Relaxed point defects in V2C (Pbcn)

Each is one defect in a periodic cell, named by the atoms that it adds and removes. Nearby atoms may have rearranged, and its site needn't be the most stable one. Unless it was free, the lattice is the bulk crystal's, which may come from another functional.

Au in place of one V atom (AuC32V63), relaxed in r2SCAN:
96
Lattice="9.0222 -5.7379 0 18.0444 0 0 -9.0222 11.4757 10.0048" pbc="T T T"
Au 10.03 -5.071 0.373
V 14.626 -5.058 0.379
V 19.136 -5.066 0.38
V 23.648 -5.075 0.374
V 5.672 -2.198 0.388
V 10.181 -2.195 0.391
V 14.686 -2.198 0.376
V 19.228 -2.186 0.402
C 22.569 -3.606 1.248
C 6.759 -0.7 1.245
C 11.274 -0.723 1.247
C 13.533 -3.58 1.252
C 18.054 -3.581 1.253
C 8.937 -3.496 1.278
C 20.394 -0.795 1.313
C 15.776 -0.724 1.259
V 12.363 -2.204 2.122
V 16.892 -2.194 2.124
V 3.427 0.664 2.139
V 7.932 0.683 2.126
V 12.441 0.656 2.12
V 16.912 0.685 2.13
V 21.432 -2.255 2.156
V 7.813 -2.148 2.184
V 5.609 -0.667 2.885
V 10.112 -0.672 2.877
V 14.626 -0.675 2.882
V 19.126 -0.661 2.858
V 1.136 2.202 2.88
V 5.671 2.197 2.878
V 10.201 2.204 2.88
V 14.7 2.192 2.89
C 11.279 0.711 3.748
C 20.289 0.718 3.744
C 4.514 3.581 3.75
C 6.769 0.726 3.756
C 15.786 0.714 3.763
C -0.003 3.589 3.767
C 9.04 3.593 3.752
C 13.55 3.588 3.767
V 3.348 2.197 4.625
V 7.873 2.2 4.618
V 12.377 2.187 4.623
V 16.883 2.198 4.645
V 3.411 5.049 4.606
V -1.09 5.08 4.631
V 7.938 5.065 4.626
V 12.442 5.07 4.632
V 5.607 0.674 5.381
V 10.128 0.664 5.382
V 14.634 0.661 5.383
V 19.143 0.667 5.381
V 1.165 3.532 5.385
V 5.676 3.538 5.384
V 10.19 3.537 5.384
V 14.709 3.537 5.38
C 13.555 2.16 6.25
C 2.262 5.004 6.243
C 9.034 2.147 6.252
C 18.054 2.147 6.26
C 4.509 2.151 6.252
C -2.255 5.024 6.252
C 6.777 5.013 6.256
C 11.277 5.02 6.256
V 3.48 6.374 7.046
V 3.348 3.535 7.132
V 7.866 3.535 7.126
V 12.378 3.544 7.116
V 16.892 3.554 7.122
V -1.098 6.421 7.116
V 7.937 6.408 7.123
V 12.438 6.412 7.126
V 1.146 5.067 7.89
V 5.613 5.067 7.887
V 10.114 5.068 7.886
V 14.622 5.079 7.876
V -3.356 7.941 7.886
V 1.167 7.93 7.891
V 5.687 7.948 7.884
V 10.179 7.943 7.897
C -2.261 6.469 8.747
C 2.365 6.495 8.658
C 4.514 9.341 8.746
C 6.774 6.463 8.754
C 11.275 6.461 8.756
C -4.516 9.334 8.763
C 0.004 9.33 8.763
C 9.04 9.347 8.761
V 3.375 7.94 9.603
V 7.874 7.942 9.623
V 12.366 7.938 9.629
V -1.185 7.971 9.617
V 7.836 10.74 9.584
V -5.59 10.832 9.641
V -1.089 10.823 9.631
V 3.415 10.812 9.621

Au in place of one C atom (AuC31V64), relaxed in r2SCAN:
96
Lattice="9.0222 -5.7379 0 18.0444 0 0 -9.0222 11.4757 10.0048" pbc="T T T"
V 9.981 -5.552 0.139
V 14.61 -5.076 0.394
V 19.157 -4.973 0.362
V 23.669 -5.046 0.386
V 19.214 -2.286 0.369
V 5.696 -2.205 0.37
V 14.679 -2.206 0.39
C 13.51 -3.595 1.248
Au 10.029 -3.555 1.252
C 18.011 -3.593 1.282
C 22.58 -3.574 1.251
C 20.321 -0.792 1.252
C 6.763 -0.721 1.254
C 15.766 -0.718 1.268
C 11.338 -0.626 1.261
V 12.361 -2.186 2.114
V 16.889 -2.18 2.126
V 21.406 -2.204 2.128
V 3.368 0.667 2.119
V 7.908 0.675 2.128
V 16.934 0.658 2.115
V 7.83 -2.17 2.166
V 12.46 0.708 2.15
V 10.107 -0.672 2.837
V 5.596 -0.666 2.887
V 14.614 -0.658 2.882
V 19.141 -0.657 2.879
V 5.655 2.2 2.867
V 10.172 2.205 2.904
V 14.712 2.215 2.881
V 1.209 2.263 3.521
C 11.26 0.708 3.744
C 15.789 0.732 3.745
C 4.503 3.579 3.737
C 20.342 0.646 3.818
C 6.741 0.741 3.755
C 9.029 3.613 3.754
C 13.542 3.579 3.759
C -0.081 3.698 3.823
V 7.856 2.209 4.608
V 12.364 2.194 4.626
V 3.399 5.052 4.601
V 7.927 5.085 4.624
V 3.402 2.167 4.653
V 16.842 2.228 4.653
V -1.14 5.107 4.654
V 12.462 5.051 4.66
V 5.608 0.674 5.398
V 10.112 0.684 5.367
V 14.604 0.676 5.367
V 5.666 3.549 5.365
V 10.177 3.527 5.385
V 14.676 3.544 5.399
V 19.132 0.653 5.47
V 1.08 3.585 5.508
C 9.014 2.138 6.242
C 2.289 5.029 6.221
C 6.735 5.029 6.235
C 4.532 2.149 6.273
C 17.995 2.123 6.289
C 13.512 2.155 6.259
C 11.315 4.977 6.257
C 15.764 5.019 6.277
V 3.353 3.53 7.114
V 7.825 3.529 7.068
V 16.847 3.517 7.143
V -1.087 6.389 7.128
V 3.415 6.387 7.114
V 7.866 6.42 7.122
V 12.445 6.401 7.118
V 12.333 3.517 7.167
V 1.089 4.993 7.801
V 10.078 5.136 7.806
V 5.586 5.068 7.872
V 14.62 5.068 7.897
V -3.343 7.938 7.88
V 1.13 7.921 7.884
V 5.651 7.933 7.885
V 10.169 7.934 7.892
C -0.089 9.357 8.642
C 2.256 6.41 8.705
C 11.298 6.479 8.734
C -4.493 9.319 8.746
C -2.255 6.47 8.751
C 6.729 6.458 8.76
C 4.503 9.317 8.773
C 9.002 9.302 8.759
V -1.173 7.939 9.601
V 3.327 7.912 9.614
V 7.849 7.912 9.643
V 12.4 7.934 9.62
V 7.821 10.711 9.592
V -5.583 10.784 9.614
V -1.116 10.823 9.609
V 3.497 10.873 9.633
V 1.32 9.77 9.932
